Relaxed structures: P63mc GaN(0001)A on P63/mmc GaSe(0001)

4 cells of GaN(0001)A on 3 of GaSe(0001), with [2-1-10] along [1-100]; the film is strained by +2.2% and +2.2% in the plane and −1.0% along its normal. The learned potential PET-MAD placed the film on the substrate, for up to three pairs of terminations. DFT then relaxed up to 6 Å on each side of the interface, with the rest of the substrate held and the rest of the film rigid, and the same atoms of each slab alone.

The interface (54 Ga, 36 N and 18 Se atoms), relaxed in r2SCAN+rVV10:
108
Lattice="0 6.5082 0 -5.6362 -3.2541 0 0 0 57.6" pbc="T T F"
Se -1.88 -1.081 6.652
Se -3.759 2.173 6.652
Se -0.001 2.173 6.652
Ga -3.76 -2.167 7.815
Ga -1.881 1.087 7.815
Ga -0.002 4.341 7.815
Ga -5.635 1.085 10.255
Ga -1.878 1.085 10.255
Ga -3.756 4.339 10.255
Se -1.879 -1.085 11.417
Se -3.757 2.169 11.417
Se 0 2.169 11.417
Se -3.757 -2.169 14.677
Se -1.879 1.085 14.677
Se 0 4.339 14.677
Ga -1.879 -1.085 15.836
Ga -3.757 2.169 15.836
Ga 0 2.169 15.836
Ga -1.879 -1.085 18.269
Ga -3.757 2.169 18.269
Ga 0 2.169 18.269
Se -3.757 -2.169 19.429
Se -1.879 1.085 19.429
Se 0 4.339 19.429
Se -1.879 -1.085 22.688
Se -3.757 2.169 22.688
Se 0 2.169 22.688
Ga -5.607 1.098 23.769
Ga -1.851 1.066 23.821
Ga -3.809 -2.171 23.966
Ga -0.772 4.096 25.979
Ga -1.77 0.912 26.277
Ga -3.316 4.032 26.394
Se -3.73 1.747 27.311
Se -0.193 2.352 27.543
Se -1.227 5.657 27.765
N -4.129 -1.515 27.853
Ga -3.641 -1.668 29.709
Ga -3.589 1.568 29.796
Ga -0.779 3.147 29.91
Ga -0.778 -0.089 29.975
N -2.695 -0.06 30.447
N -2.67 3.215 30.383
N -5.481 -1.724 30.51
N -5.452 1.513 30.466
Ga -5.479 -1.716 32.445
Ga -2.688 -0.075 32.404
Ga -5.471 1.531 32.431
Ga -2.675 3.191 32.382
N -3.603 -1.706 33.015
N -0.797 -0.095 33.003
N -3.598 1.561 33.009
N -0.797 3.17 33.006
Ga -3.608 -1.708 34.969
Ga -0.79 -0.081 34.969
Ga -3.608 1.546 34.969
Ga -0.79 3.173 34.969
N -5.487 -1.708 35.576
N -2.669 -0.081 35.576
N -5.487 1.546 35.576
N -2.669 3.173 35.576
Ga -5.486 -1.706 37.535
Ga -2.668 -0.079 37.535
Ga -5.486 1.548 37.535
Ga -2.668 3.175 37.535
N -3.607 -1.706 38.14
N -0.789 -0.079 38.14
N -3.607 1.548 38.14
N -0.789 3.175 38.14
Ga -3.608 -1.708 40.099
Ga -0.79 -0.081 40.099
Ga -3.608 1.546 40.099
Ga -0.79 3.173 40.099
N -5.487 -1.708 40.705
N -2.669 -0.081 40.705
N -5.487 1.546 40.705
N -2.669 3.173 40.705
Ga -5.486 -1.706 42.665
Ga -2.668 -0.079 42.665
Ga -5.486 1.548 42.665
Ga -2.668 3.175 42.665
N -3.607 -1.706 43.269
N -0.789 -0.079 43.269
N -3.607 1.548 43.269
N -0.789 3.175 43.269
Ga -3.608 -1.708 45.228
Ga -0.79 -0.081 45.228
Ga -3.608 1.546 45.228
Ga -0.79 3.173 45.228
N -5.487 -1.708 45.834
N -2.669 -0.081 45.834
N -5.487 1.546 45.834
N -2.669 3.173 45.834
Ga -5.487 -1.707 47.788
Ga -2.683 -0.054 47.787
Ga -5.455 1.546 47.787
Ga -2.683 3.147 47.786
N -3.623 -1.708 48.392
N -0.781 -0.067 48.392
N -3.607 1.546 48.365
N -0.781 3.16 48.393
Ga -3.324 -1.711 50.319
Ga -0.931 -0.331 50.318
Ga -0.926 3.409 50.322
Ga -3.606 1.545 50.383
N -2.684 -0.058 50.886
N -5.456 1.542 50.885
N -2.68 3.145 50.885

The strained slab of P63mc GaN(0001)A alone (36 Ga and 36 N atoms), relaxed in r2SCAN+rVV10:
72
Lattice="0 6.5082 0 -5.6362 -3.2541 0 0 0 35.84" pbc="T T F"
N -5.051 -0.259 6.774
Ga -4.219 -1.699 7.854
Ga -4.22 1.181 7.854
Ga -1.078 2.995 7.854
N -3.172 2.996 8.27
Ga -1.294 -0.259 8.463
N -3.131 -0.259 8.7
N -0.375 1.332 8.7
N -0.375 4.659 8.7
Ga -3.172 2.996 10.38
Ga -3.192 -0.258 10.63
Ga -0.344 1.387 10.63
Ga -0.344 4.606 10.63
N -4.097 -1.91 11.164
N -1.294 -0.258 11.203
N -4.097 1.395 11.164
N -1.323 2.996 11.164
Ga -4.112 -1.884 13.131
Ga -1.294 -0.257 13.131
Ga -4.112 1.371 13.131
Ga -1.294 2.998 13.131
N -3.173 -0.257 13.737
N -0.355 1.37 13.737
N -3.173 2.997 13.737
N -0.355 4.625 13.737
Ga -3.172 -0.255 15.697
Ga -0.354 1.372 15.697
Ga -3.172 2.999 15.697
Ga -0.354 4.626 15.697
N -4.111 -1.881 16.301
N -1.292 -0.254 16.301
N -4.111 1.373 16.301
N -1.292 3 16.301
Ga -4.112 -1.884 18.26
Ga -1.294 -0.257 18.26
Ga -4.112 1.371 18.26
Ga -1.294 2.998 18.26
N -3.173 -0.257 18.867
N -0.355 1.37 18.867
N -3.173 2.997 18.867
N -0.355 4.625 18.867
Ga -3.172 -0.255 20.826
Ga -0.354 1.372 20.826
Ga -3.172 2.999 20.826
Ga -0.354 4.626 20.826
N -4.111 -1.881 21.431
N -1.292 -0.254 21.431
N -4.111 1.373 21.431
N -1.292 3 21.431
Ga -4.112 -1.884 23.389
Ga -1.294 -0.257 23.389
Ga -4.112 1.371 23.389
Ga -1.294 2.998 23.389
N -3.173 -0.257 23.996
N -0.355 1.37 23.996
N -3.173 2.997 23.996
N -0.355 4.625 23.996
Ga -3.187 -0.23 25.948
Ga -0.354 1.371 25.949
Ga -3.187 2.971 25.948
Ga -0.323 4.624 25.948
N -4.111 1.371 26.526
N -4.127 -1.883 26.553
N -1.285 -0.243 26.553
N -1.285 2.985 26.554
Ga -3.828 -1.887 28.48
Ga -1.435 -0.506 28.479
Ga -4.11 1.37 28.545
Ga -1.43 3.234 28.483
N -3.188 -0.233 29.047
N -3.184 2.97 29.047
N -0.324 4.62 29.046

The interface (54 Ga, 36 N and 18 Se atoms), relaxed in r2SCAN+rVV10:
108
Lattice="0 6.5082 0 -5.6362 -3.2541 0 0 0 60.48" pbc="T T F"
Se -1.88 -1.081 6.99
Se -3.759 2.173 6.99
Se -0.001 2.173 6.99
Ga -3.76 -2.167 8.153
Ga -1.881 1.087 8.153
Ga -0.002 4.341 8.153
Ga -5.635 1.085 10.594
Ga -1.878 1.085 10.594
Ga -3.756 4.339 10.594
Se -1.879 -1.085 11.755
Se -3.757 2.169 11.755
Se 0 2.169 11.755
Se -3.757 -2.169 15.015
Se -1.879 1.085 15.015
Se 0 4.339 15.015
Ga -1.879 -1.085 16.174
Ga -3.757 2.169 16.174
Ga 0 2.169 16.174
Ga -1.879 -1.085 18.608
Ga -3.757 2.169 18.608
Ga 0 2.169 18.608
Se -3.757 -2.169 19.767
Se -1.879 1.085 19.767
Se 0 4.339 19.767
Se -1.879 -1.085 23.027
Se -3.757 2.169 23.027
Se 0 2.169 23.027
Ga -5.635 1.085 24.18
Ga -1.879 1.087 24.185
Ga -3.758 4.337 24.193
Ga -5.632 1.107 26.606
Ga -1.895 1.065 26.617
Ga -3.74 4.33 26.632
Se -3.758 2.166 27.794
Se -0.003 2.178 27.752
Se -1.873 5.416 27.788
Ga -2.796 0.775 30.822
Ga -0.049 2.345 30.756
Ga -0.056 5.693 30.825
N -4.728 0.763 31.044
N -1.885 2.375 31.048
N -4.749 -2.489 31.051
N -1.895 -0.829 31.073
Ga -4.679 -2.481 32.99
Ga -1.927 -0.891 33.006
Ga -1.919 2.438 32.988
Ga -4.726 0.764 33.112
N -2.846 0.775 33.621
N -0.025 2.395 33.624
N -0.024 5.65 33.621
N -2.843 4.023 33.653
Ga -2.844 0.77 35.59
Ga -0.026 2.397 35.59
Ga -2.844 4.024 35.59
Ga -0.026 5.651 35.59
N -4.723 -2.484 36.197
N -1.905 -0.857 36.197
N -4.723 0.77 36.197
N -1.905 2.397 36.197
Ga -4.722 -2.482 38.156
Ga -1.904 -0.855 38.156
Ga -4.722 0.772 38.156
Ga -1.904 2.399 38.156
N -2.843 0.773 38.761
N -0.025 2.4 38.761
N -2.843 4.027 38.761
N -0.025 5.654 38.761
Ga -2.844 0.77 40.719
Ga -0.026 2.397 40.719
Ga -2.844 4.024 40.719
Ga -0.026 5.651 40.719
N -4.723 -2.484 41.326
N -1.905 -0.857 41.326
N -4.723 0.77 41.326
N -1.905 2.397 41.326
Ga -4.722 -2.482 43.285
Ga -1.904 -0.855 43.285
Ga -4.722 0.772 43.285
Ga -1.904 2.399 43.285
N -2.843 0.773 43.89
N -0.025 2.4 43.89
N -2.843 4.027 43.89
N -0.025 5.654 43.89
Ga -2.844 0.77 45.849
Ga -0.026 2.397 45.849
Ga -2.844 4.024 45.849
Ga -0.026 5.651 45.849
N -4.723 -2.484 46.455
N -1.905 -0.857 46.455
N -4.723 0.77 46.455
N -1.905 2.397 46.455
Ga -4.725 -2.489 48.445
Ga -1.901 -0.857 48.446
Ga -4.724 0.774 48.445
Ga -1.905 2.397 48.42
N -2.838 0.78 48.979
N -0.038 2.397 48.977
N -2.838 4.014 48.979
N -0.026 5.651 48.972
Ga -5.622 -0.86 50.986
Ga -2.865 0.733 50.988
Ga -2.865 4.056 50.989
Ga -0.028 5.649 51.032
N -4.727 -2.49 51.382
N -1.904 -0.86 51.381
N -4.728 0.77 51.38
N -1.905 2.394 51.555
Ga -1.891 2.397 53.487

The strained slab of P63mc GaN(0001)A alone (36 Ga and 36 N atoms), relaxed in r2SCAN+rVV10:
72
Lattice="0 6.5082 0 -5.6362 -3.2541 0 0 0 35.84" pbc="T T F"
Ga -2.786 0.772 6.588
Ga -0.048 2.356 6.588
Ga -0.051 5.7 6.588
N -4.749 -2.481 6.831
N -1.888 -0.831 6.831
N -4.719 0.774 6.814
N -1.887 2.376 6.831
Ga -4.677 -2.481 8.769
Ga -1.922 -0.89 8.768
Ga -1.922 2.437 8.769
Ga -4.719 0.774 8.888
N -2.841 0.774 9.398
N -0.021 2.402 9.398
N -2.84 4.028 9.427
N -0.021 5.654 9.398
Ga -2.84 0.775 11.366
Ga -0.022 2.402 11.366
Ga -2.84 4.029 11.366
Ga -0.022 5.656 11.366
N -4.719 -2.48 11.972
N -1.901 -0.853 11.972
N -4.719 0.774 11.972
N -1.901 2.402 11.972
Ga -4.718 -2.478 13.932
Ga -1.9 -0.851 13.932
Ga -4.718 0.776 13.932
Ga -1.9 2.403 13.932
N -2.839 0.777 14.537
N -0.021 2.404 14.537
N -2.839 4.031 14.537
N -0.021 5.658 14.537
Ga -2.84 0.775 16.495
Ga -0.022 2.402 16.495
Ga -2.84 4.029 16.495
Ga -0.022 5.656 16.495
N -4.719 -2.48 17.102
N -1.901 -0.853 17.102
N -4.719 0.774 17.102
N -1.901 2.402 17.102
Ga -4.718 -2.478 19.061
Ga -1.9 -0.851 19.061
Ga -4.718 0.776 19.061
Ga -1.9 2.403 19.061
N -2.839 0.777 19.666
N -0.021 2.404 19.666
N -2.839 4.031 19.666
N -0.021 5.658 19.666
Ga -2.84 0.775 21.624
Ga -0.022 2.402 21.624
Ga -2.84 4.029 21.624
Ga -0.022 5.656 21.624
N -4.719 -2.48 22.231
N -1.901 -0.853 22.231
N -4.719 0.774 22.231
N -1.901 2.402 22.231
Ga -4.721 -2.484 24.221
Ga -1.897 -0.853 24.221
Ga -4.721 0.778 24.221
Ga -1.902 2.401 24.196
N -0.023 5.655 24.748
N -2.834 0.784 24.755
N -0.034 2.401 24.753
N -2.834 4.019 24.754
Ga -5.618 -0.855 26.762
Ga -2.861 0.738 26.763
Ga -2.861 4.061 26.764
Ga -0.025 5.653 26.808
N -4.723 -2.486 27.158
N -1.9 -0.855 27.157
N -4.724 0.774 27.156
N -1.901 2.398 27.331
Ga -1.887 2.401 29.263
